Relaxed structures from a DFT study of these cases:
- a single Ru adatom on Cu(100)
- a 2-atom Ru cluster on Cu(100)
- a 3-atom Ru cluster on Cu(100)
- a 4-atom Ru cluster on Cu(100)
- a 5-atom Ru cluster on Cu(100)
- a 6-atom Ru cluster on Cu(100)

They can include metastable forms and reference structures, such as a clean host or a free molecule. Learned potentials proposed many of the starting structures, and made any amorphous part.

A slab (Cu80Ru4, net moment 1.8 μB), relaxed in PBEsol with the first 32 atoms held:
84
Lattice="10.08 0 0 0 10.08 0 0 0 25.623" pbc="T T F"
Cu 0 0 2.002
Cu 2.52 0 2.002
Cu 5.04 0 2.002
Cu 7.56 0 2.002
Cu 0 2.52 2.002
Cu 2.52 2.52 2.002
Cu 5.04 2.52 2.002
Cu 7.56 2.52 2.002
Cu 0 5.04 2.002
Cu 2.52 5.04 2.002
Cu 5.04 5.04 2.002
Cu 7.56 5.04 2.002
Cu 0 7.56 2.002
Cu 2.52 7.56 2.002
Cu 5.04 7.56 2.002
Cu 7.56 7.56 2.002
Cu 1.26 1.26 3.783
Cu 3.78 1.26 3.783
Cu 6.3 1.26 3.783
Cu 8.82 1.26 3.783
Cu 1.26 3.78 3.783
Cu 3.78 3.78 3.783
Cu 6.3 3.78 3.783
Cu 8.82 3.78 3.783
Cu 1.26 6.3 3.783
Cu 3.78 6.3 3.783
Cu 6.3 6.3 3.783
Cu 8.82 6.3 3.783
Cu 1.26 8.82 3.783
Cu 3.78 8.82 3.783
Cu 6.3 8.82 3.783
Cu 8.82 8.82 3.783
Cu 0.003 2.525 5.548
Cu 0.003 5.036 5.548
Cu 2.523 2.515 5.559
Cu 5.035 2.511 5.557
Cu 7.558 2.518 5.551
Cu 2.523 5.045 5.56
Cu 5.035 5.049 5.557
Cu 7.558 5.042 5.552
Cu 0.003 7.569 5.572
Cu 2.529 7.572 5.584
Cu 5.035 7.576 5.589
Cu 7.553 7.572 5.582
Cu 0.003 10.071 5.572
Cu 2.529 10.068 5.584
Cu 5.035 10.065 5.589
Cu 7.553 10.068 5.582
Cu 1.251 1.27 7.327
Cu 6.296 1.263 7.341
Cu 8.833 1.271 7.318
Cu 1.262 3.78 7.341
Cu 3.777 3.78 7.331
Cu 6.294 3.78 7.315
Cu 8.827 3.78 7.326
Cu 1.251 6.291 7.327
Cu 6.296 6.297 7.341
Cu 8.833 6.289 7.318
Cu 3.78 1.253 7.361
Cu 3.78 6.307 7.361
Cu 1.265 8.82 7.386
Cu 6.297 8.82 7.425
Cu 8.815 8.82 7.383
Cu 3.786 8.82 7.461
Cu 0.01 0.037 9.138
Cu 2.438 0.121 9.134
Cu 7.6 0.171 9.105
Cu 0 2.526 9.069
Cu 2.519 2.55 9.078
Cu 5.043 2.56 9.066
Cu 7.556 2.571 9.054
Cu 0 5.034 9.069
Cu 2.519 5.01 9.078
Cu 5.043 5.001 9.067
Cu 7.556 4.989 9.054
Cu 2.439 7.439 9.134
Cu 7.601 7.389 9.105
Cu 0.011 7.523 9.139
Cu 5.069 0.123 9.196
Cu 5.07 7.438 9.195
Ru 3.662 8.819 10.665
Ru 6.48 8.819 10.8
Ru 8.726 8.821 10.774
Ru 4.977 8.807 12.466

A slab (Cu80Ru5, net moment 3.2 μB), relaxed in r2SCAN+rVV10 with the first 32 atoms held:
85
Lattice="10.0709 0 0 0 10.0709 0 0 0 25.6" pbc="T T F"
Cu 0 0 2
Cu 2.518 0 2
Cu 5.035 0 2
Cu 7.553 0 2
Cu 0 2.518 2
Cu 2.518 2.518 2
Cu 5.035 2.518 2
Cu 7.553 2.518 2
Cu 0 5.035 2
Cu 2.518 5.035 2
Cu 5.035 5.035 2
Cu 7.553 5.035 2
Cu 0 7.553 2
Cu 2.518 7.553 2
Cu 5.035 7.553 2
Cu 7.553 7.553 2
Cu 1.259 1.259 3.78
Cu 3.777 1.259 3.78
Cu 6.294 1.259 3.78
Cu 8.812 1.259 3.78
Cu 1.259 3.777 3.78
Cu 3.777 3.777 3.78
Cu 6.294 3.777 3.78
Cu 8.812 3.777 3.78
Cu 1.259 6.294 3.78
Cu 3.777 6.294 3.78
Cu 6.294 6.294 3.78
Cu 8.812 6.294 3.78
Cu 1.259 8.812 3.78
Cu 3.777 8.812 3.78
Cu 6.294 8.812 3.78
Cu 8.812 8.812 3.78
Cu 2.506 2.515 5.563
Cu 5.04 2.514 5.566
Cu 7.567 2.515 5.565
Cu 10.063 2.514 5.565
Cu 2.508 5.048 5.553
Cu 5.042 5.047 5.558
Cu 7.565 5.043 5.565
Cu 10.06 5.04 5.566
Cu 2.513 7.553 5.562
Cu 5.041 7.557 5.561
Cu 7.561 7.554 5.574
Cu 10.065 7.554 5.571
Cu 2.509 10.062 5.56
Cu 5.041 10.063 5.561
Cu 7.565 10.064 5.567
Cu 10.064 10.065 5.574
Cu 1.245 1.246 7.342
Cu 3.761 1.238 7.316
Cu 6.32 1.245 7.319
Cu 1.238 3.792 7.323
Cu 3.765 3.801 7.292
Cu 6.319 3.796 7.311
Cu 3.78 6.297 7.339
Cu 3.775 8.81 7.342
Cu 8.82 1.254 7.386
Cu 8.811 3.765 7.376
Cu 1.254 6.291 7.359
Cu 6.305 6.296 7.357
Cu 8.805 6.285 7.38
Cu 1.252 8.808 7.359
Cu 6.307 8.815 7.356
Cu 8.813 8.826 7.392
Cu 5.048 2.536 8.938
Cu 2.458 2.581 9.021
Cu 0.001 5.028 9.106
Cu 2.518 5.059 9.124
Cu 5.042 5.1 9.108
Cu -0.001 7.545 9.097
Cu 2.523 7.525 9.086
Cu 5.032 7.56 9.083
Cu 7.547 7.552 9.108
Cu 2.52 9.988 9.128
Cu 5.048 10.022 9.107
Cu 7.599 2.506 9.153
Cu 10.069 2.523 9.168
Cu 7.556 5.026 9.168
Cu 0.005 10.062 9.18
Cu 7.552 10.069 9.186
Ru 3.778 1.382 10.804
Ru 1.395 1.269 10.933
Ru 3.834 3.744 10.893
Ru 6.199 3.706 10.946
Ru 6.16 1.333 10.965

A slab (Cu80Ru5, net moment 7.3 μB), relaxed in r2SCAN+rVV10 with the first 32 atoms held:
85
Lattice="10.0709 0 0 0 10.0709 0 0 0 25.6" pbc="T T F"
Cu 0 0 2
Cu 2.518 0 2
Cu 5.035 0 2
Cu 7.553 0 2
Cu 0 2.518 2
Cu 2.518 2.518 2
Cu 5.035 2.518 2
Cu 7.553 2.518 2
Cu 0 5.035 2
Cu 2.518 5.035 2
Cu 5.035 5.035 2
Cu 7.553 5.035 2
Cu 0 7.553 2
Cu 2.518 7.553 2
Cu 5.035 7.553 2
Cu 7.553 7.553 2
Cu 1.259 1.259 3.78
Cu 3.777 1.259 3.78
Cu 6.294 1.259 3.78
Cu 8.812 1.259 3.78
Cu 1.259 3.777 3.78
Cu 3.777 3.777 3.78
Cu 6.294 3.777 3.78
Cu 8.812 3.777 3.78
Cu 1.259 6.294 3.78
Cu 3.777 6.294 3.78
Cu 6.294 6.294 3.78
Cu 8.812 6.294 3.78
Cu 1.259 8.812 3.78
Cu 3.777 8.812 3.78
Cu 6.294 8.812 3.78
Cu 8.812 8.812 3.78
Cu 2.518 2.518 5.578
Cu 5.039 2.518 5.567
Cu 7.553 2.518 5.564
Cu 10.067 2.517 5.567
Cu 2.518 5.039 5.567
Cu 5.04 5.04 5.564
Cu 7.552 5.042 5.565
Cu 10.067 5.04 5.564
Cu 2.518 7.553 5.564
Cu 5.042 7.553 5.565
Cu 7.553 7.553 5.556
Cu 10.064 7.553 5.564
Cu 2.518 10.067 5.567
Cu 5.04 10.067 5.564
Cu 7.553 10.064 5.565
Cu 10.067 10.066 5.564
Cu 1.244 1.242 7.339
Cu 3.793 1.244 7.34
Cu 8.809 1.25 7.347
Cu 6.297 1.252 7.349
Cu 1.244 3.792 7.339
Cu 3.793 3.792 7.341
Cu 6.297 3.785 7.349
Cu 8.808 3.785 7.347
Cu 1.251 6.297 7.347
Cu 3.785 6.298 7.349
Cu 1.251 8.808 7.348
Cu 3.784 8.809 7.348
Cu 6.297 6.298 7.358
Cu 8.808 6.298 7.357
Cu 6.298 8.81 7.358
Cu 8.809 8.808 7.357
Cu 2.518 2.518 8.99
Cu 7.553 0.005 9.099
Cu 5.12 2.519 9.11
Cu 7.555 2.518 9.094
Cu 9.989 2.517 9.104
Cu 7.552 5.031 9.099
Cu 2.517 5.119 9.107
Cu 5.062 5.065 9.142
Cu 10.041 5.063 9.14
Cu 0.005 7.552 9.099
Cu 2.518 7.553 9.094
Cu 5.032 7.555 9.099
Cu 7.554 7.554 9.087
Cu 2.518 9.987 9.107
Cu 5.063 10.044 9.141
Cu 10.041 10.041 9.141
Ru 1.302 1.3 10.869
Ru 3.734 1.302 10.871
Ru 1.301 3.733 10.869
Ru 3.733 3.734 10.871
Ru 2.514 2.516 12.698

A slab (Cu80Ru5, net moment 2.9 μB), relaxed in RPBE with the first 32 atoms held:
85
Lattice="10.3891 0 0 0 10.3891 0 0 0 26.409" pbc="T T F"
Cu 0 0 2.063
Cu 2.598 0 2.063
Cu 5.194 0 2.063
Cu 7.792 0 2.063
Cu 0 2.598 2.063
Cu 2.598 2.598 2.063
Cu 5.194 2.598 2.063
Cu 7.792 2.598 2.063
Cu 0 5.194 2.063
Cu 2.598 5.194 2.063
Cu 5.194 5.194 2.063
Cu 7.792 5.194 2.063
Cu 0 7.792 2.063
Cu 2.598 7.792 2.063
Cu 5.194 7.792 2.063
Cu 7.792 7.792 2.063
Cu 1.299 1.299 3.9
Cu 3.896 1.299 3.9
Cu 6.493 1.299 3.9
Cu 9.091 1.299 3.9
Cu 1.299 3.896 3.9
Cu 3.896 3.896 3.9
Cu 6.493 3.896 3.9
Cu 9.091 3.896 3.9
Cu 1.299 6.493 3.9
Cu 3.896 6.493 3.9
Cu 6.493 6.493 3.9
Cu 9.091 6.493 3.9
Cu 1.299 9.091 3.9
Cu 3.896 9.091 3.9
Cu 6.493 9.091 3.9
Cu 9.091 9.091 3.9
Cu 2.581 2.595 5.733
Cu 5.201 2.594 5.735
Cu 7.81 2.594 5.738
Cu 10.377 2.593 5.739
Cu 2.586 5.208 5.723
Cu 5.202 5.209 5.727
Cu 7.806 5.202 5.739
Cu 10.375 5.198 5.739
Cu 2.593 7.791 5.735
Cu 5.203 7.796 5.732
Cu 10.381 7.793 5.749
Cu 2.587 10.38 5.733
Cu 5.203 10.379 5.731
Cu 7.807 10.383 5.742
Cu 7.801 7.794 5.75
Cu 10.38 10.384 5.751
Cu 3.88 1.28 7.533
Cu 6.521 1.287 7.54
Cu 1.272 3.911 7.545
Cu 3.883 3.92 7.506
Cu 6.519 3.917 7.527
Cu 1.282 1.286 7.567
Cu 9.097 1.294 7.633
Cu 9.085 3.875 7.618
Cu 1.295 6.486 7.585
Cu 3.904 6.492 7.562
Cu 6.505 6.49 7.586
Cu 9.079 6.477 7.613
Cu 1.292 9.088 7.585
Cu 3.897 9.094 7.565
Cu 6.509 9.098 7.584
Cu 9.093 9.114 7.635
Cu 5.208 2.623 9.196
Cu 2.526 2.674 9.286
Cu 2.606 7.759 9.344
Cu 5.195 7.802 9.342
Cu 0.001 5.184 9.375
Cu 2.608 5.218 9.398
Cu 5.203 5.259 9.393
Cu 0.003 7.782 9.367
Cu 7.787 7.788 9.377
Cu 2.603 10.295 9.403
Cu 5.206 10.347 9.385
Cu 7.777 0.009 9.483
Cu 0.005 2.593 9.469
Cu 7.829 2.582 9.452
Cu 7.781 5.169 9.468
Cu 0.029 10.384 9.485
Ru 3.886 1.45 11.083
Ru 1.52 1.304 11.221
Ru 3.969 3.839 11.18
Ru 6.282 1.401 11.281
Ru 6.344 3.785 11.263

A slab (Cu80Ru5, net moment 3.5 μB), relaxed in PBEsol with the first 32 atoms held:
85
Lattice="10.08 0 0 0 10.08 0 0 0 25.623" pbc="T T F"
Cu 0 0 2.002
Cu 2.52 0 2.002
Cu 5.04 0 2.002
Cu 7.56 0 2.002
Cu 0 2.52 2.002
Cu 2.52 2.52 2.002
Cu 5.04 2.52 2.002
Cu 7.56 2.52 2.002
Cu 0 5.04 2.002
Cu 2.52 5.04 2.002
Cu 5.04 5.04 2.002
Cu 7.56 5.04 2.002
Cu 0 7.56 2.002
Cu 2.52 7.56 2.002
Cu 5.04 7.56 2.002
Cu 7.56 7.56 2.002
Cu 1.26 1.26 3.783
Cu 3.78 1.26 3.783
Cu 6.3 1.26 3.783
Cu 8.82 1.26 3.783
Cu 1.26 3.78 3.783
Cu 3.78 3.78 3.783
Cu 6.3 3.78 3.783
Cu 8.82 3.78 3.783
Cu 1.26 6.3 3.783
Cu 3.78 6.3 3.783
Cu 6.3 6.3 3.783
Cu 8.82 6.3 3.783
Cu 1.26 8.82 3.783
Cu 3.78 8.82 3.783
Cu 6.3 8.82 3.783
Cu 8.82 8.82 3.783
Cu 2.505 2.515 5.568
Cu 5.046 2.515 5.571
Cu 7.576 2.515 5.569
Cu 10.07 2.514 5.57
Cu 7.574 5.048 5.567
Cu 10.068 5.043 5.567
Cu 2.509 5.052 5.553
Cu 5.048 5.053 5.557
Cu 2.516 7.56 5.564
Cu 5.048 7.564 5.562
Cu 7.568 7.563 5.577
Cu 10.072 7.562 5.577
Cu 2.509 10.073 5.566
Cu 5.048 10.072 5.563
Cu 7.574 10.074 5.572
Cu 10.072 10.075 5.58
Cu 3.764 1.237 7.32
Cu 6.328 1.244 7.325
Cu 1.233 3.797 7.322
Cu 3.769 3.807 7.288
Cu 6.329 3.803 7.309
Cu 3.785 6.303 7.335
Cu 3.782 8.817 7.339
Cu 1.241 1.245 7.356
Cu 8.828 1.252 7.402
Cu 8.817 3.767 7.383
Cu 1.254 6.296 7.358
Cu 6.314 6.301 7.356
Cu 8.813 6.29 7.384
Cu 1.249 8.813 7.36
Cu 6.316 8.825 7.36
Cu 8.819 8.836 7.401
Cu 5.052 2.544 8.928
Cu 2.453 2.604 9.013
Cu 0.004 5.033 9.105
Cu 2.525 5.074 9.123
Cu 5.051 5.109 9.107
Cu 2.527 7.527 9.079
Cu 0.003 7.55 9.1
Cu 5.039 7.563 9.074
Cu 7.554 7.558 9.108
Cu 2.521 9.977 9.117
Cu 5.054 10.025 9.117
Cu 7.555 0.003 9.202
Cu 7.605 2.511 9.163
Cu 10.074 2.525 9.183
Cu 7.561 5.029 9.181
Cu 0.009 10.059 9.206
Ru 3.759 1.387 10.774
Ru 1.443 1.261 10.863
Ru 6.12 1.357 10.941
Ru 3.845 3.744 10.858
Ru 6.174 3.695 10.919

A slab (Cu80Ru5, net moment 2.8 μB), relaxed in RPBE with the first 32 atoms held:
85
Lattice="10.3891 0 0 0 10.3891 0 0 0 26.409" pbc="T T F"
Cu 0 0 2.063
Cu 2.598 0 2.063
Cu 5.194 0 2.063
Cu 7.792 0 2.063
Cu 0 2.598 2.063
Cu 2.598 2.598 2.063
Cu 5.194 2.598 2.063
Cu 7.792 2.598 2.063
Cu 0 5.194 2.063
Cu 2.598 5.194 2.063
Cu 5.194 5.194 2.063
Cu 7.792 5.194 2.063
Cu 0 7.792 2.063
Cu 2.598 7.792 2.063
Cu 5.194 7.792 2.063
Cu 7.792 7.792 2.063
Cu 1.299 1.299 3.9
Cu 3.896 1.299 3.9
Cu 6.493 1.299 3.9
Cu 9.091 1.299 3.9
Cu 1.299 3.896 3.9
Cu 3.896 3.896 3.9
Cu 6.493 3.896 3.9
Cu 9.091 3.896 3.9
Cu 1.299 6.493 3.9
Cu 3.896 6.493 3.9
Cu 6.493 6.493 3.9
Cu 9.091 6.493 3.9
Cu 1.299 9.091 3.9
Cu 3.896 9.091 3.9
Cu 6.493 9.091 3.9
Cu 9.091 9.091 3.9
Cu 5.203 2.598 5.737
Cu 7.792 2.597 5.737
Cu 10.381 2.597 5.736
Cu 2.598 5.203 5.737
Cu 5.203 5.203 5.733
Cu 7.792 5.2 5.741
Cu 10.381 5.203 5.732
Cu 2.598 7.792 5.737
Cu 5.201 7.792 5.741
Cu 7.792 7.792 5.726
Cu 10.383 7.792 5.741
Cu 2.598 10.381 5.736
Cu 5.203 10.381 5.732
Cu 7.792 10.384 5.741
Cu 10.381 10.381 5.732
Cu 2.598 2.598 5.752
Cu 1.273 1.272 7.547
Cu 3.922 1.273 7.548
Cu 1.273 3.922 7.548
Cu 3.923 3.922 7.548
Cu 6.493 1.293 7.582
Cu 9.091 1.293 7.582
Cu 6.493 3.901 7.582
Cu 9.091 3.901 7.581
Cu 1.293 6.492 7.581
Cu 3.902 6.492 7.581
Cu 6.492 6.491 7.584
Cu 9.092 6.491 7.584
Cu 1.293 9.091 7.581
Cu 3.902 9.091 7.581
Cu 6.492 9.093 7.584
Cu 9.092 9.093 7.584
Cu 2.598 2.597 9.184
Cu 7.792 7.792 9.347
Cu 7.792 0.005 9.367
Cu 5.281 2.597 9.394
Cu 7.794 2.597 9.37
Cu 10.305 2.597 9.393
Cu 5.22 5.221 9.441
Cu 7.792 5.19 9.366
Cu 10.363 5.22 9.44
Cu 2.597 5.28 9.394
Cu 0.004 7.791 9.365
Cu 2.597 7.792 9.366
Cu 5.191 7.792 9.365
Cu 2.598 10.304 9.394
Cu 5.22 10.363 9.44
Cu 10.364 10.363 9.44
Ru 1.393 1.392 11.155
Ru 3.803 1.392 11.155
Ru 1.393 3.802 11.155
Ru 3.803 3.802 11.155
Ru 2.597 2.597 12.992

A slab (Cu80Ru5, net moment 1.1 μB), relaxed in PBEsol with the first 32 atoms held:
85
Lattice="10.08 0 0 0 10.08 0 0 0 25.623" pbc="T T F"
Cu 0 0 2.002
Cu 2.52 0 2.002
Cu 5.04 0 2.002
Cu 7.56 0 2.002
Cu 0 2.52 2.002
Cu 2.52 2.52 2.002
Cu 5.04 2.52 2.002
Cu 7.56 2.52 2.002
Cu 0 5.04 2.002
Cu 2.52 5.04 2.002
Cu 5.04 5.04 2.002
Cu 7.56 5.04 2.002
Cu 0 7.56 2.002
Cu 2.52 7.56 2.002
Cu 5.04 7.56 2.002
Cu 7.56 7.56 2.002
Cu 1.26 1.26 3.783
Cu 3.78 1.26 3.783
Cu 6.3 1.26 3.783
Cu 8.82 1.26 3.783
Cu 1.26 3.78 3.783
Cu 3.78 3.78 3.783
Cu 6.3 3.78 3.783
Cu 8.82 3.78 3.783
Cu 1.26 6.3 3.783
Cu 3.78 6.3 3.783
Cu 6.3 6.3 3.783
Cu 8.82 6.3 3.783
Cu 1.26 8.82 3.783
Cu 3.78 8.82 3.783
Cu 6.3 8.82 3.783
Cu 8.82 8.82 3.783
Cu 2.519 2.52 5.588
Cu 5.045 2.52 5.568
Cu 7.56 2.52 5.567
Cu 10.074 2.52 5.569
Cu 2.519 5.046 5.569
Cu 5.048 5.048 5.561
Cu 7.56 5.047 5.571
Cu 10.071 5.048 5.562
Cu 2.52 7.56 5.567
Cu 5.047 7.56 5.571
Cu 7.561 7.56 5.557
Cu 10.074 7.56 5.571
Cu 2.52 10.074 5.569
Cu 5.048 10.072 5.561
Cu 7.561 10.074 5.571
Cu 10.072 10.072 5.562
Cu 1.23 1.232 7.332
Cu 3.808 1.231 7.33
Cu 1.23 3.808 7.332
Cu 3.807 3.809 7.33
Cu 6.301 1.25 7.352
Cu 8.818 1.252 7.355
Cu 6.301 3.79 7.352
Cu 8.817 3.789 7.355
Cu 1.251 6.301 7.353
Cu 3.79 6.301 7.352
Cu 6.302 6.301 7.362
Cu 8.82 6.301 7.363
Cu 1.252 8.819 7.353
Cu 3.791 8.818 7.353
Cu 6.303 8.819 7.362
Cu 8.82 8.819 7.362
Cu 2.519 2.52 8.91
Cu 7.564 0.008 9.104
Cu 5.13 2.52 9.108
Cu 7.55 2.521 9.083
Cu 9.984 2.52 9.116
Cu 7.562 5.033 9.104
Cu 2.521 5.132 9.111
Cu 0.009 7.561 9.104
Cu 2.521 7.559 9.079
Cu 5.034 7.56 9.103
Cu 7.561 7.56 9.084
Cu 2.522 9.987 9.112
Cu 5.076 5.075 9.159
Cu 10.046 5.076 9.163
Cu 5.078 10.045 9.16
Cu 10.048 10.045 9.162
Ru 1.337 1.338 10.828
Ru 3.703 1.336 10.825
Ru 1.338 3.705 10.828
Ru 3.705 3.702 10.826
Ru 2.523 2.521 12.641

A slab (Cu80Ru6, net moment 5.4 μB), relaxed in r2SCAN+rVV10 with the first 32 atoms held:
86
Lattice="10.0709 0 0 0 10.0709 0 0 0 25.6" pbc="T T F"
Cu 0 0 2
Cu 2.518 0 2
Cu 5.035 0 2
Cu 7.553 0 2
Cu 0 2.518 2
Cu 2.518 2.518 2
Cu 5.035 2.518 2
Cu 7.553 2.518 2
Cu 0 5.035 2
Cu 2.518 5.035 2
Cu 5.035 5.035 2
Cu 7.553 5.035 2
Cu 0 7.553 2
Cu 2.518 7.553 2
Cu 5.035 7.553 2
Cu 7.553 7.553 2
Cu 1.259 1.259 3.78
Cu 3.777 1.259 3.78
Cu 6.294 1.259 3.78
Cu 8.812 1.259 3.78
Cu 1.259 3.777 3.78
Cu 3.777 3.777 3.78
Cu 6.294 3.777 3.78
Cu 8.812 3.777 3.78
Cu 1.259 6.294 3.78
Cu 3.777 6.294 3.78
Cu 6.294 6.294 3.78
Cu 8.812 6.294 3.78
Cu 1.259 8.812 3.78
Cu 3.777 8.812 3.78
Cu 6.294 8.812 3.78
Cu 8.812 8.812 3.78
Cu 0 0.006 5.579
Cu 2.506 0.013 5.567
Cu 5.035 0.012 5.561
Cu 7.565 0.013 5.567
Cu 0 2.511 5.579
Cu 2.506 2.505 5.568
Cu 5.035 2.506 5.561
Cu 7.565 2.505 5.567
Cu 0 5.032 5.568
Cu 2.5 5.026 5.557
Cu 5.035 5.025 5.565
Cu 7.571 5.026 5.556
Cu 0 7.557 5.568
Cu 2.5 7.563 5.556
Cu 5.035 7.564 5.565
Cu 7.571 7.563 5.556
Cu 3.753 3.747 7.31
Cu 6.318 3.747 7.31
Cu 3.741 6.295 7.285
Cu 6.33 6.294 7.285
Cu 3.753 8.842 7.31
Cu 6.318 8.842 7.31
Cu 1.273 1.259 7.4
Cu 3.775 1.259 7.371
Cu 6.296 1.259 7.371
Cu 8.798 1.259 7.4
Cu 1.258 3.764 7.368
Cu 8.812 3.764 7.368
Cu 1.258 6.295 7.353
Cu 8.813 6.294 7.353
Cu 1.258 8.825 7.368
Cu 8.812 8.825 7.368
Cu 5.035 5.009 8.922
Cu 5.035 7.58 8.922
Cu 5.036 0.037 9.137
Cu 0 2.52 9.118
Cu 5.036 2.481 9.137
Cu 0 5.037 9.093
Cu 2.47 5.022 9.127
Cu 7.601 5.022 9.127
Cu 0 7.551 9.093
Cu 2.47 7.567 9.127
Cu 7.601 7.566 9.127
Cu 0 10.069 9.118
Cu 2.529 0.002 9.19
Cu 7.542 0.002 9.19
Cu 2.529 2.516 9.19
Cu 7.542 2.516 9.19
Ru 3.877 6.295 10.81
Ru 6.193 6.294 10.81
Ru 3.87 3.877 10.96
Ru 6.201 3.877 10.961
Ru 3.87 8.712 10.961
Ru 6.201 8.712 10.961

A slab (Cu80Ru6, net moment 1 μB), relaxed in r2SCAN+rVV10 with the first 32 atoms held:
86
Lattice="10.0709 0 0 0 10.0709 0 0 0 25.6" pbc="T T F"
Cu 0 0 2
Cu 2.518 0 2
Cu 5.035 0 2
Cu 7.553 0 2
Cu 0 2.518 2
Cu 2.518 2.518 2
Cu 5.035 2.518 2
Cu 7.553 2.518 2
Cu 0 5.035 2
Cu 2.518 5.035 2
Cu 5.035 5.035 2
Cu 7.553 5.035 2
Cu 0 7.553 2
Cu 2.518 7.553 2
Cu 5.035 7.553 2
Cu 7.553 7.553 2
Cu 1.259 1.259 3.78
Cu 3.777 1.259 3.78
Cu 6.294 1.259 3.78
Cu 8.812 1.259 3.78
Cu 1.259 3.777 3.78
Cu 3.777 3.777 3.78
Cu 6.294 3.777 3.78
Cu 8.812 3.777 3.78
Cu 1.259 6.294 3.78
Cu 3.777 6.294 3.78
Cu 6.294 6.294 3.78
Cu 8.812 6.294 3.78
Cu 1.259 8.812 3.78
Cu 3.777 8.812 3.78
Cu 6.294 8.812 3.78
Cu 8.812 8.812 3.78
Cu 0.001 2.511 5.563
Cu 2.503 2.508 5.557
Cu 5.034 2.509 5.566
Cu 7.567 2.507 5.555
Cu 0.001 5.042 5.563
Cu 2.504 5.046 5.557
Cu 5.034 5.045 5.565
Cu 7.567 5.047 5.555
Cu 0.001 7.561 5.575
Cu 2.509 7.567 5.569
Cu 5.035 7.567 5.562
Cu 7.563 7.567 5.568
Cu 0.001 10.062 5.576
Cu 2.509 10.056 5.568
Cu 5.035 10.057 5.562
Cu 7.563 10.056 5.567
Cu 3.755 1.227 7.313
Cu 6.315 1.227 7.31
Cu 1.255 3.776 7.343
Cu 3.742 3.778 7.294
Cu 6.326 3.779 7.289
Cu 8.815 3.777 7.337
Cu 3.756 6.326 7.316
Cu 6.314 6.327 7.313
Cu 1.26 1.242 7.362
Cu 8.813 1.241 7.358
Cu 1.26 6.31 7.364
Cu 8.812 6.311 7.36
Cu 1.276 8.811 7.402
Cu 3.781 8.812 7.386
Cu 6.293 8.812 7.383
Cu 8.8 8.812 7.399
Cu 5.036 2.484 8.928
Cu 5.036 5.072 8.932
Cu 0.003 0.005 9.116
Cu 2.461 2.5 9.114
Cu 7.607 2.503 9.103
Cu 10.065 2.519 9.077
Cu 2.462 5.048 9.117
Cu 7.607 5.048 9.107
Cu 10.067 5.034 9.078
Cu 0.002 7.549 9.116
Cu 2.529 0 9.194
Cu 7.549 0 9.188
Cu 2.53 7.552 9.194
Cu 5.039 7.586 9.169
Cu 7.547 7.554 9.189
Cu 5.04 10.041 9.163
Ru 3.864 3.774 10.787
Ru 6.215 3.776 10.785
Ru 3.854 1.373 10.981
Ru 6.24 1.376 10.977
Ru 3.854 6.184 10.987
Ru 6.234 6.184 10.985

A slab (Cu80Ru6, net moment 2.4 μB), relaxed in r2SCAN+rVV10 with the first 32 atoms held:
86
Lattice="10.0709 0 0 0 10.0709 0 0 0 25.6" pbc="T T F"
Cu 0 0 2
Cu 2.518 0 2
Cu 5.035 0 2
Cu 7.553 0 2
Cu 0 2.518 2
Cu 2.518 2.518 2
Cu 5.035 2.518 2
Cu 7.553 2.518 2
Cu 0 5.035 2
Cu 2.518 5.035 2
Cu 5.035 5.035 2
Cu 7.553 5.035 2
Cu 0 7.553 2
Cu 2.518 7.553 2
Cu 5.035 7.553 2
Cu 7.553 7.553 2
Cu 1.259 1.259 3.78
Cu 3.777 1.259 3.78
Cu 6.294 1.259 3.78
Cu 8.812 1.259 3.78
Cu 1.259 3.777 3.78
Cu 3.777 3.777 3.78
Cu 6.294 3.777 3.78
Cu 8.812 3.777 3.78
Cu 1.259 6.294 3.78
Cu 3.777 6.294 3.78
Cu 6.294 6.294 3.78
Cu 8.812 6.294 3.78
Cu 1.259 8.812 3.78
Cu 3.777 8.812 3.78
Cu 6.294 8.812 3.78
Cu 8.812 8.812 3.78
Cu 0 2.518 5.567
Cu 2.511 2.518 5.572
Cu 5.035 2.518 5.581
Cu 7.56 2.518 5.572
Cu 0 5.039 5.571
Cu 2.508 5.042 5.561
Cu 5.035 5.042 5.563
Cu 7.563 5.042 5.561
Cu 0 7.553 5.56
Cu 2.505 7.553 5.561
Cu 5.035 7.553 5.557
Cu 7.566 7.553 5.561
Cu 0 10.067 5.57
Cu 2.508 10.064 5.561
Cu 5.035 10.064 5.562
Cu 7.563 10.064 5.561
Cu 3.753 1.228 7.328
Cu 6.318 1.228 7.328
Cu 3.753 3.807 7.328
Cu 6.318 3.807 7.328
Cu 3.761 6.304 7.336
Cu 6.31 6.304 7.336
Cu 3.761 8.803 7.336
Cu 6.31 8.803 7.336
Cu 1.257 1.252 7.361
Cu 8.814 1.252 7.361
Cu 1.257 3.783 7.361
Cu 8.814 3.783 7.361
Cu 1.256 6.294 7.366
Cu 8.815 6.294 7.366
Cu 1.256 8.812 7.366
Cu 8.816 8.812 7.366
Cu 5.035 2.518 8.904
Cu 0 0.005 9.109
Cu 0 2.518 9.098
Cu 2.463 2.518 9.11
Cu 7.608 2.518 9.11
Cu 0 5.03 9.109
Cu 5.035 5.154 9.08
Cu 0 7.553 9.093
Cu 2.525 7.553 9.102
Cu 5.036 7.553 9.08
Cu 7.546 7.553 9.102
Cu 5.036 9.953 9.079
Cu 2.498 5.063 9.156
Cu 7.572 5.062 9.157
Cu 2.499 10.044 9.157
Cu 7.573 10.044 9.156
Ru 3.872 1.3 10.871
Ru 6.2 1.299 10.871
Ru 3.871 3.736 10.871
Ru 6.199 3.736 10.871
Ru 3.904 2.518 12.893
Ru 6.168 2.518 12.893
